Relaxed structures from a DFT study of Tl on Ga's site at the intrinsic stacking fault on (111) in GaAs (F-43m)

They can include metastable forms, forms that only their symmetry keeps from distorting, and reference structures, such as a clean host or a free molecule. Many lattices were held, and may come from another functional. Learned potentials proposed many of the starting structures, and made any amorphous part.

A periodic cell with the fault and a point defect at one site (96 As, 95 Ga and 1 Tl atoms), relaxed in r2SCAN:
192
Lattice="12.0318 -6.9465 0 0 13.8931 0 0 0 26.2312" pbc="T T T"
As 6.015 -3.473 2.433
As 10.029 -3.474 2.438
As 0.001 0 2.437
As 4.011 0 2.437
As 8.021 0.001 2.433
As 2.006 3.473 2.437
As 6.015 3.472 2.439
As 10.029 3.474 2.433
As 0 6.945 2.433
As 4.011 6.945 2.433
As 8.023 6.948 2.433
As 2.006 10.423 2.439
Ga 8.02 -4.629 3.248
Ga 10.025 -1.157 3.248
Ga 8.024 2.318 3.248
Ga 6.019 5.79 3.248
Ga 0.001 9.26 3.248
Ga 4.011 9.26 3.248
Ga 2.006 -1.154 3.257
Ga 6.017 -1.158 3.252
Ga 0.004 2.315 3.257
Ga 4.009 2.315 3.257
Ga 2.006 5.79 3.252
Ga 10.028 5.789 3.252
As 8.017 -4.628 5.701
As 2.006 -1.155 5.713
As 6.016 -1.158 5.707
As 10.022 -1.156 5.701
As 0.003 2.314 5.713
As 4.009 2.314 5.713
As 8.026 2.319 5.701
As 2.006 5.789 5.707
As 6.021 5.791 5.701
As 10.027 5.789 5.707
As 0.001 9.257 5.701
As 4.01 9.257 5.701
Ga 10.021 -5.784 6.516
Ga 8.021 -2.315 6.525
Ga 12.026 -2.312 6.516
Ga 2.006 1.158 6.546
Ga 6.023 1.162 6.516
Ga 10.027 1.158 6.521
Ga 4.018 4.635 6.516
Ga 8.023 4.632 6.525
Ga 2.006 8.103 6.525
Ga 6.016 8.105 6.521
Ga 0.001 11.571 6.516
Ga 4.011 11.57 6.516
As 8.021 -2.316 8.981
As 12.02 -2.307 8.966
As 2.005 1.158 9.006
As 6.028 1.162 8.966
As 10.026 1.158 8.975
As 4.021 4.64 8.966
As 8.02 4.631 8.98
As 12.03 4.617 8.966
As 2.005 8.105 8.981
As 6.015 8.104 8.974
As 10.013 8.11 8.965
As 4.012 11.563 8.966
Ga 10.026 -3.473 9.805
Ga 4.035 -0.015 9.77
Ga 8.026 -0.001 9.803
Ga 12.03 0.005 9.803
Ga 2.005 3.502 9.77
Ga 6.015 3.473 9.804
Ga 10.023 3.47 9.803
Ga 8.016 6.946 9.803
Ga 12.007 6.932 9.769
Ga 4.012 6.951 9.803
Ga 2.005 10.42 9.805
Ga 6.019 10.416 9.803
As 4.156 -0.085 12.217
As 2.004 3.642 12.217
As 11.885 6.862 12.216
As 10.033 -3.479 12.275
As 8.051 -0.01 12.272
As 12.025 0.029 12.272
As 6.007 3.468 12.274
As 10.002 3.452 12.271
As 7.991 6.936 12.271
As 4.016 6.977 12.272
As 2.004 10.429 12.275
As 6.038 10.398 12.272
Ga 8.028 -2.321 13.1
Ga 12.013 -2.274 13.102
Tl 2.005 1.157 13.117
Ga 6.06 1.151 13.102
Ga 10.026 1.157 13.106
Ga 8.011 4.625 13.1
Ga 12.001 4.595 13.101
Ga 4.027 4.673 13.101
Ga 2.004 8.113 13.1
Ga 6.015 8.103 13.106
Ga 9.98 8.096 13.101
Ga 4.037 11.541 13.102
As 4.012 -2.316 15.571
As 8.021 -2.316 15.569
As 6.017 1.157 15.571
As 10.026 1.158 15.574
As 0 4.632 15.571
As 4.01 4.632 15.571
As 8.02 4.631 15.569
As 12.03 4.63 15.571
As 2.004 8.104 15.569
As 6.015 8.104 15.574
As 10.025 8.103 15.57
As 2.005 1.158 15.759
Ga 6.017 -3.474 16.394
Ga 10.026 -3.474 16.391
Ga 4.036 -0.014 16.434
Ga 8.022 -0.001 16.394
Ga 2.005 3.502 16.434
Ga 6.016 3.473 16.392
Ga 10.025 3.473 16.394
Ga 0 6.947 16.394
Ga 4.01 6.947 16.394
Ga 8.02 6.946 16.394
Ga 12.006 6.932 16.433
Ga 2.005 10.419 16.391
As 6.018 -3.474 18.849
As 10.026 -3.474 18.846
As 8.022 -0.003 18.849
As 6.015 3.473 18.847
As 10.023 3.473 18.85
As 0.001 6.949 18.849
As 4.009 6.949 18.849
As 8.019 6.944 18.85
As 2.005 10.42 18.847
As 4.027 -0.01 18.881
As 2.005 3.492 18.881
As 12.015 6.937 18.88
Ga 12.029 -4.63 19.672
Ga 6.029 -1.166 19.687
Ga 10.029 -1.158 19.665
Ga 4.013 2.316 19.672
Ga 8.02 2.313 19.666
Ga 12.03 2.317 19.666
Ga 2.005 5.804 19.687
Ga 6.013 5.789 19.665
Ga 10.014 5.781 19.687
Ga 4.012 9.264 19.665
Ga 8.022 9.26 19.665
Ga 2.005 12.733 19.672
As 8.022 -4.632 22.121
As 2.006 -1.159 22.126
As 6.023 -1.162 22.137
As 10.028 -1.158 22.121
As -0.001 2.316 22.126
As 4.012 2.316 22.126
As 8.02 2.314 22.122
As 2.005 5.797 22.137
As 6.015 5.789 22.122
As 10.02 5.785 22.137
As 0 9.264 22.122
As 4.011 9.263 22.122
Ga 10.026 -5.789 22.943
Ga 4.012 -2.316 22.943
Ga 8.028 -2.319 22.947
Ga 2.006 1.158 22.94
Ga 6.017 1.158 22.943
Ga 10.027 1.158 22.939
Ga 0 4.632 22.942
Ga 4.011 4.632 22.943
Ga 8.015 4.627 22.946
Ga 2.005 8.112 22.947
Ga 6.016 8.105 22.939
Ga 0 11.577 22.943
As 10.027 -5.789 25.396
As 4.011 -2.315 25.397
As 8.025 -2.317 25.4
As 2.006 1.158 25.395
As 6.016 1.158 25.397
As 10.027 1.158 25.394
As 0.001 4.631 25.396
As 4.011 4.631 25.397
As 8.018 4.629 25.399
As 2.006 8.109 25.4
As 6.016 8.105 25.394
As 0.001 11.578 25.397
Ga 6.017 -3.473 26.211
Ga 10.03 -3.474 26.216
Ga 0.001 0.001 26.213
Ga 4.011 0.001 26.213
Ga 8.022 0 26.211
Ga 2.006 3.473 26.213
Ga 6.014 3.472 26.217
Ga 10.027 3.474 26.211
Ga 0.001 6.947 26.211
Ga 4.011 6.947 26.211
Ga 8.022 6.947 26.211
Ga 2.006 10.423 26.217

A periodic cell with the fault and a point defect at one site (96 As, 95 Ga and 1 Tl atoms), relaxed in r2SCAN:
192
Lattice="12.0318 -6.9465 0 0 13.8931 0 0 0 26.2312" pbc="T T T"
As 6.005 -3.468 2.424
As 10.025 -3.475 2.432
As 0 0 2.437
As 4.009 0.001 2.431
As 8.021 0 2.435
As 2.005 3.472 2.431
As 6.025 3.479 2.423
As 10.027 3.474 2.431
As -0.001 6.935 2.423
As 4.01 6.946 2.435
As 8.022 6.948 2.432
As 2.003 10.42 2.432
Ga 8.009 -4.624 3.232
Ga 4.022 2.323 3.231
Ga -0.001 9.248 3.232
Ga 2.006 -1.158 3.254
Ga 6.013 -1.156 3.251
Ga 10.026 -1.161 3.251
Ga 0 2.316 3.254
Ga 8.024 2.317 3.25
Ga 2.005 5.786 3.25
Ga 6.018 5.791 3.251
Ga 10.026 5.789 3.254
Ga 4.007 9.263 3.251
As 6.012 -1.156 5.707
As 10.025 -1.165 5.707
As 0 2.314 5.711
As 4.031 2.326 5.679
As 8.025 2.315 5.707
As 2.006 5.782 5.707
As 6.019 5.79 5.707
As 10.026 5.787 5.711
As -0.001 9.236 5.679
As 4.005 9.262 5.707
As 7.999 9.272 5.68
As 2.005 12.734 5.711
Ga 8.016 -2.315 6.525
Ga 10.026 1.15 6.524
Ga 2.031 1.171 6.49
Ga 6.021 1.159 6.524
Ga 0 4.629 6.53
Ga 4.016 4.632 6.524
Ga 8.022 4.63 6.53
Ga 2.004 8.097 6.524
Ga 6.01 8.106 6.524
Ga 10 8.118 6.49
Ga 0 11.546 6.489
Ga 4.01 11.576 6.531
As 2.151 1.239 8.924
As 9.88 8.186 8.925
As 0 11.406 8.924
As 7.997 -2.3 8.981
As 10.022 1.124 8.98
As 6.044 1.166 8.98
As 0 4.62 8.987
As 4.035 4.647 8.98
As 8.029 4.633 8.987
As 2.009 8.072 8.98
As 5.987 8.112 8.981
As 4.003 11.579 8.988
Ga 9.999 -3.441 9.81
Ga 4.056 0.004 9.809
Ga 8.021 -0.003 9.809
Ga 10.01 3.428 9.809
Ga 2.034 3.506 9.809
Ga 6.025 3.475 9.809
Ga 0 6.934 9.81
Ga 4.011 6.944 9.809
Ga 7.976 6.951 9.81
Ga 2.022 10.375 9.809
Ga 6.007 10.422 9.81
Tl 0 13.89 9.807
As 10.026 -3.476 12.28
As 4.01 -0.001 12.279
As 8.022 -0.003 12.277
As 2.007 3.47 12.279
As 6.017 3.471 12.278
As 10.028 3.47 12.279
As 0.001 6.944 12.279
As 4.011 6.945 12.277
As 8.022 6.945 12.279
As 2.004 10.418 12.279
As 6.015 10.418 12.279
As 0.001 13.891 12.452
Ga 8.021 -2.317 13.106
Ga 2.026 1.168 13.147
Ga 6.017 1.154 13.106
Ga 10.025 1.155 13.106
Ga 0 4.629 13.107
Ga 4.011 4.63 13.105
Ga 8.021 4.629 13.107
Ga 2.006 8.102 13.106
Ga 6.015 8.101 13.106
Ga 10.006 8.114 13.147
Ga 0 11.551 13.146
Ga 4.01 11.575 13.107
As 10.014 -5.781 15.606
As 4.01 -2.314 15.576
As 8.02 -2.314 15.574
As 2.02 1.166 15.606
As 6.019 1.159 15.573
As 10.028 1.156 15.574
As 0.001 4.629 15.575
As 4.014 4.632 15.573
As 8.025 4.632 15.576
As 2.006 8.102 15.574
As 6.015 8.105 15.574
As 0.001 11.562 15.606
Ga 6.016 -3.472 16.394
Ga 10.025 -3.464 16.408
Ga 0.002 0.001 16.394
Ga 4.022 -0.001 16.407
Ga 8.023 0 16.394
Ga 2.01 3.483 16.407
Ga 6.019 3.475 16.394
Ga 10.022 3.466 16.407
Ga 0.001 6.945 16.394
Ga 4.012 6.947 16.393
Ga 8.013 6.945 16.408
Ga 2.013 10.413 16.407
As 6.018 -3.472 18.849
As 0.001 0.002 18.849
As 8.022 0.002 18.848
As 6.016 3.475 18.848
As 0.001 6.949 18.848
As 4.011 6.948 18.848
As 10.027 -3.467 18.858
As 4.016 0 18.858
As 2.006 3.48 18.857
As 10.024 3.473 18.858
As 8.018 6.946 18.858
As 2.01 10.419 18.858
Ga 8.022 -4.629 19.669
Ga 2.006 -1.156 19.667
Ga 6.021 -1.158 19.67
Ga 10.028 -1.152 19.67
Ga 0.002 2.317 19.667
Ga 4.013 2.318 19.667
Ga 8.019 2.316 19.669
Ga 2.006 5.795 19.669
Ga 6.013 5.789 19.67
Ga 10.028 5.791 19.667
Ga 0.001 9.263 19.668
Ga 4.016 9.262 19.67
As 8.022 -4.629 22.124
As 2.005 -1.155 22.121
As 6.019 -1.157 22.123
As 10.027 -1.153 22.123
As 0.001 2.317 22.121
As 4.011 2.318 22.122
As 8.02 2.317 22.123
As 2.006 5.793 22.122
As 6.014 5.79 22.123
As 10.028 5.791 22.121
As 0.001 9.265 22.123
As 4.013 9.263 22.123
Ga 10.028 -5.787 22.94
Ga 4.011 -2.313 22.934
Ga 8.023 -2.314 22.94
Ga 2.006 1.16 22.939
Ga 6.016 1.159 22.939
Ga 10.027 1.162 22.939
Ga 0.001 4.633 22.934
Ga 4.01 4.633 22.939
Ga 8.022 4.634 22.934
Ga 2.006 8.108 22.94
Ga 6.018 8.106 22.94
Ga 0.001 11.581 22.939
As 10.027 -5.788 25.394
As 4.008 -2.313 25.387
As 8.022 -2.314 25.394
As 2.005 1.159 25.393
As 6.016 1.159 25.393
As 10.026 1.16 25.393
As 0 4.63 25.387
As 4.01 4.633 25.393
As 8.023 4.634 25.387
As 2.005 8.106 25.393
As 6.016 8.105 25.394
As 0 11.58 25.394
Ga 6.012 -3.469 26.203
Ga 10.028 -3.472 26.209
Ga 0.001 0.002 26.213
Ga 4.01 0.001 26.209
Ga 8.021 0.002 26.211
Ga 2.004 3.475 26.208
Ga 6.02 3.477 26.202
Ga 10.026 3.476 26.208
Ga 0 6.944 26.202
Ga 4.011 6.948 26.211
Ga 8.022 6.947 26.209
Ga 2.006 10.422 26.209

A periodic cell with the fault and a point defect at one site (96 As, 95 Ga and 1 Tl atoms), relaxed in r2SCAN:
192
Lattice="12.0318 -6.9465 0 0 13.8931 0 0 0 26.2312" pbc="T T T"
As 6.021 -3.476 2.443
As 10.027 -3.473 2.44
As 0 0 2.439
As 4.011 0 2.441
As 8.022 0 2.435
As 2.006 3.473 2.441
As 6.012 3.471 2.442
As 10.027 3.473 2.441
As 4.011 6.947 2.435
As 8.022 6.946 2.44
As 0.001 6.951 2.443
As 2.006 10.42 2.441
Ga 8.025 -4.633 3.261
Ga 2.006 -1.157 3.257
Ga 6.018 -1.158 3.253
Ga 10.027 -1.156 3.253
Ga 0.001 2.315 3.257
Ga 4.009 2.314 3.261
Ga 8.021 2.315 3.254
Ga 2.006 5.79 3.254
Ga 6.016 5.788 3.253
Ga 10.028 5.789 3.257
Ga 0.001 9.265 3.261
Ga 4.012 9.262 3.253
As 8.023 -4.633 5.714
As 2.005 -1.158 5.712
As 6.017 -1.157 5.707
As 10.025 -1.158 5.707
As 0 2.314 5.712
As 4.009 2.314 5.715
As 8.022 2.315 5.707
As 2.007 5.789 5.707
As 6.015 5.789 5.707
As 10.027 5.789 5.712
As 0 9.264 5.715
As 4.01 9.261 5.707
Ga 10.029 -5.79 6.533
Ga 4.012 -2.316 6.521
Ga 8.02 -2.315 6.524
Ga 2.003 1.156 6.533
Ga 6.018 1.159 6.524
Ga 10.027 1.156 6.525
Ga 0 4.632 6.521
Ga 4.012 4.632 6.524
Ga 8.02 4.63 6.521
Ga 2.006 8.103 6.524
Ga 6.015 8.105 6.524
Ga 0 11.58 6.533
As 10.028 -5.79 8.987
As 4.014 -2.318 8.972
As 8.018 -2.314 8.976
As 2.003 1.156 8.987
As 6.019 1.159 8.976
As 10.026 1.154 8.977
As -0.001 4.634 8.972
As 4.013 4.632 8.976
As 8.018 4.629 8.973
As 2.005 8.1 8.977
As 6.013 8.105 8.976
As 0 11.579 8.987
Ga 6.017 -3.474 9.802
Ga 10.026 -3.467 9.793
Ga -0.001 -0.001 9.824
Ga 4.017 -0.003 9.792
Ga 8.021 0 9.801
Ga 2.006 3.479 9.793
Ga 6.016 3.473 9.803
Ga 10.021 3.47 9.794
Ga 0 6.946 9.803
Ga 4.011 6.946 9.801
Ga 8.015 6.944 9.793
Ga 2.011 10.416 9.793
As 6.018 -3.475 12.27
As 10.025 -3.459 12.256
As 4.024 -0.007 12.255
As 8.021 0.001 12.268
As 2.006 3.487 12.256
As 6.013 3.471 12.271
As 10.014 3.465 12.257
As 0 6.948 12.271
As 4.011 6.945 12.268
As 8.007 6.939 12.256
As 12.03 6.946 12.296
As 2.017 10.41 12.256
Ga 9.999 -5.774 13.064
Ga 8.019 -2.312 13.098
Ga 2.029 1.17 13.06
Ga 6.019 1.157 13.098
Ga 10.024 1.154 13.098
Ga -0.001 4.632 13.097
Ga 4.011 4.633 13.098
Ga 8.018 4.629 13.097
Ga 2.007 8.1 13.098
Ga 6.011 8.104 13.098
Ga 0 11.547 13.063
Ga 4.012 11.575 13.096
As 9.882 -5.706 15.51
As 2.154 1.243 15.507
As 0 11.409 15.51
As 4.007 -2.313 15.564
As 8.002 -2.295 15.566
As 10.022 1.13 15.566
As 6.044 1.165 15.567
As 0.001 4.625 15.565
As 8.026 4.633 15.566
As 4.031 4.65 15.566
As 2.014 8.076 15.566
As 5.989 8.113 15.566
Ga 6.012 -3.469 16.389
Ga 10.003 -3.437 16.389
Tl 0.003 0.001 16.401
Ga 4.055 0.002 16.39
Ga 8.023 0.002 16.396
Ga 10.007 3.435 16.39
Ga 2.03 3.51 16.39
Ga 6.022 3.476 16.389
Ga 0.002 6.939 16.389
Ga 4.013 6.946 16.396
Ga 7.978 6.948 16.39
Ga 2.026 10.381 16.389
As 6.015 -3.472 18.845
As 10.026 -3.473 18.847
As 4.011 -0.001 18.847
As 2.006 3.473 18.847
As 6.017 3.473 18.845
As 10.027 3.472 18.847
As 0.001 6.945 18.845
As 8.021 6.947 18.847
As 2.007 10.418 18.847
As 8.022 0.001 18.851
As 4.011 6.946 18.851
As 0.001 -0.002 19.034
Ga 8.02 -4.63 19.665
Ga 2.031 -1.173 19.709
Ga 6.017 -1.158 19.667
Ga 10.028 -1.158 19.667
Ga 0 2.343 19.709
Ga 4.012 2.315 19.664
Ga 8.021 2.316 19.668
Ga 2.006 5.788 19.668
Ga 6.017 5.788 19.668
Ga 10.002 5.774 19.708
Ga 0.001 9.26 19.665
Ga 4.012 9.262 19.668
As 8.022 -4.631 22.121
As 6.018 -1.16 22.124
As 10.028 -1.155 22.124
As 4.011 2.315 22.121
As 8.018 2.316 22.125
As 2.004 5.792 22.125
As 6.014 5.786 22.125
As 0.001 9.262 22.121
As 4.014 9.262 22.125
As 2.023 -1.168 22.156
As 0.001 2.334 22.156
As 10.011 5.779 22.156
Ga 10.025 -5.787 22.948
Ga 8.025 -2.315 22.94
Ga 2.008 1.159 22.948
Ga 6.015 1.156 22.941
Ga 10.026 1.161 22.94
Ga 4.008 4.631 22.94
Ga 2.007 8.107 22.941
Ga 6.018 8.102 22.941
Ga 0.001 11.575 22.948
Ga 4.025 -2.323 22.963
Ga 0 4.646 22.962
Ga 8.009 4.624 22.962
As 10.026 -5.788 25.402
As 4.019 -2.32 25.412
As 8.024 -2.316 25.396
As 2.007 1.159 25.402
As 6.015 1.157 25.396
As 10.027 1.16 25.396
As 0.001 4.64 25.412
As 4.009 4.631 25.396
As 8.014 4.627 25.412
As 2.006 8.106 25.397
As 6.018 8.103 25.396
As 0.001 11.576 25.402
Ga 6.024 -3.477 26.221
Ga 10.027 -3.472 26.218
Ga 0.001 0 26.216
Ga 4.012 0 26.218
Ga 8.022 0 26.212
Ga 2.006 3.474 26.218
Ga 6.01 3.47 26.221
Ga 10.026 3.473 26.218
Ga 4.011 6.947 26.212
Ga 8.021 6.947 26.218
Ga 0.001 6.955 26.221
Ga 2.007 10.42 26.218

A periodic cell with the fault and a point defect at one site (96 As, 95 Ga and 1 Tl atoms), relaxed in r2SCAN:
192
Lattice="12.0318 -6.9465 0 0 13.8931 0 0 0 26.2312" pbc="T T T"
Ga 4.036 -0.014 0.025
Ga 2.008 3.5 0.025
Ga 12.01 6.932 0.024
As 6.02 -3.474 2.442
As 10.029 -3.474 2.438
As 8.025 -0.002 2.441
As 6.017 3.473 2.44
As 10.026 3.473 2.441
As 0.003 6.949 2.442
As 4.012 6.949 2.442
As 8.021 6.944 2.441
As 2.007 10.42 2.439
As 4.029 -0.009 2.473
As 2.007 3.491 2.473
As 12.018 6.937 2.472
Ga 8.025 -4.633 3.258
Ga 6.031 -1.165 3.279
Ga 10.031 -1.158 3.258
Ga 0 2.317 3.265
Ga 4.015 2.317 3.266
Ga 8.022 2.313 3.258
Ga 2.008 5.804 3.279
Ga 6.016 5.789 3.259
Ga 10.016 5.782 3.278
Ga 0.001 9.264 3.258
Ga 4.014 9.264 3.258
Ga 2.007 12.732 3.265
As 8.023 -4.632 5.714
As 2.006 -1.159 5.72
As 6.024 -1.162 5.729
As 10.029 -1.158 5.714
As 0 2.316 5.72
As 4.013 2.316 5.721
As 8.021 2.314 5.714
As 2.006 5.796 5.729
As 6.016 5.788 5.715
As 10.021 5.785 5.728
As 0.001 9.263 5.714
As 4.012 9.263 5.714
Ga 10.027 -5.789 6.535
Ga 4.013 -2.316 6.535
Ga 8.028 -2.319 6.539
Ga 2.006 1.158 6.534
Ga 6.018 1.158 6.536
Ga 10.028 1.158 6.53
Ga 0.001 4.632 6.535
Ga 4.012 4.632 6.536
Ga 8.016 4.627 6.539
Ga 2.006 8.111 6.539
Ga 6.017 8.104 6.53
Ga 0 11.577 6.535
As 10.026 -5.788 8.987
As 4.01 -2.316 8.988
As 8.023 -2.317 8.99
As 2.005 1.158 8.987
As 6.015 1.158 8.989
As 10.026 1.158 8.983
As -0.001 4.631 8.988
As 4.01 4.631 8.989
As 8.019 4.63 8.99
As 2.005 8.107 8.99
As 6.015 8.104 8.983
As 0 11.577 8.988
Ga 6.016 -3.474 9.807
Ga 10.028 -3.474 9.813
Ga 0 0 9.808
Ga 4.01 0 9.81
Ga 8.022 0.001 9.808
Ga 12.03 0 9.807
Ga 2.005 3.474 9.81
Ga 6.015 3.473 9.813
Ga 10.027 3.473 9.808
Ga 4.011 6.947 9.808
Ga 8.021 6.947 9.808
Ga 2.005 10.421 9.813
As 10.024 -3.472 12.277
As -0.001 0 12.275
As 4.008 0 12.276
As 8.02 0.003 12.274
As 12.028 -0.001 12.272
As 2.003 3.473 12.276
As 6.015 3.474 12.278
As 10.027 3.472 12.273
As 4.011 6.945 12.274
As 8.02 6.949 12.273
As 2.004 10.418 12.277
As 6.012 10.418 12.272
Ga 10.025 -5.789 13.099
Ga 4.009 -2.316 13.099
Ga 8.015 -2.314 13.094
Ga 12.03 -2.315 13.1
Ga 2.003 1.157 13.102
Ga 6.014 1.157 13.1
Ga 10.025 1.157 13.101
Ga 4.008 4.631 13.1
Ga 8.024 4.633 13.093
Ga 12.03 4.632 13.099
Ga 2.003 8.099 13.094
Ga 6.014 8.104 13.101
As 10.026 -5.787 15.564
As 8.01 -2.309 15.557
As 12.03 -2.316 15.565
As 2.004 1.158 15.569
As 6.014 1.159 15.565
As 10.026 1.158 15.568
As 4.01 4.63 15.565
As 8.03 4.637 15.556
As 2.004 8.093 15.557
As 6.015 8.105 15.568
As 0.001 11.578 15.564
As 4.008 11.578 15.564
Ga 12.03 -6.946 16.388
Ga 6.012 -3.472 16.386
Ga 10.014 -3.466 16.368
Ga 4.01 0 16.387
Ga 8.018 0.003 16.386
Ga 12.03 -0.002 16.386
Ga 2.004 3.474 16.388
Ga 6.027 3.481 16.367
Ga 10.029 3.475 16.385
Ga 4.011 6.944 16.386
Ga 8.023 6.95 16.385
Ga 2.005 10.406 16.368
As 6.011 -3.471 18.841
As 10.006 -3.461 18.815
As 0 -0.001 18.843
As 4.01 0 18.842
As 8.017 0.004 18.84
As 12.03 -0.005 18.841
As 2.005 3.473 18.843
As 6.037 3.485 18.814
As 10.031 3.474 18.84
As 4.012 6.942 18.84
As 8.024 6.951 18.84
As 2.005 10.395 18.815
Ga 12.006 -4.617 19.623
Ga 4.036 2.33 19.62
Ga 2.005 12.706 19.622
Ga 8.016 -4.627 19.657
Ga 6.015 -1.157 19.661
Ga 10.021 -1.154 19.657
Ga 8.026 2.319 19.657
Ga 2.005 5.789 19.661
Ga 6.022 5.792 19.657
Ga 10.026 5.789 19.661
Ga 0 9.256 19.657
Ga 4.011 9.256 19.657
As 11.889 -4.548 22.059
As 6.011 -1.155 22.118
As 10.005 -1.14 22.115
As 8.05 2.325 22.115
As 12.029 2.286 22.115
As 4.159 2.399 22.056
As 2.006 5.783 22.118
As 6.04 5.808 22.114
As 10.032 5.791 22.118
As 4.017 9.233 22.115
As 7.996 9.273 22.114
As 2.006 12.569 22.057
Ga 8.015 -2.311 22.938
Ga 12.007 -2.279 22.937
Tl 2.01 1.159 22.941
Ga 6.063 1.161 22.937
Ga 10.028 1.158 22.94
Ga 8.03 4.635 22.938
Ga 12.013 4.591 22.936
Ga 4.037 4.668 22.937
Ga 2.007 8.095 22.939
Ga 6.018 8.105 22.94
Ga 9.983 8.107 22.936
Ga 4.03 11.538 22.936
As 10.028 -5.788 25.395
As 4.012 -2.317 25.395
As 8.021 -2.315 25.395
As 6.017 1.158 25.395
As 10.028 1.157 25.398
As 0.001 4.631 25.395
As 4.013 4.63 25.395
As 8.024 4.631 25.395
As 2.007 8.102 25.395
As 6.018 8.104 25.397
As 0.002 11.576 25.395
As 2.007 1.156 25.576
Ga 6.018 -3.474 26.216
Ga 10.027 -3.473 26.213
Ga 8.023 0 26.216
Ga 6.019 3.474 26.215
Ga 10.029 3.473 26.216
Ga 0.002 6.946 26.217
Ga 4.013 6.946 26.216
Ga 8.024 6.946 26.216
Ga 2.007 10.418 26.214
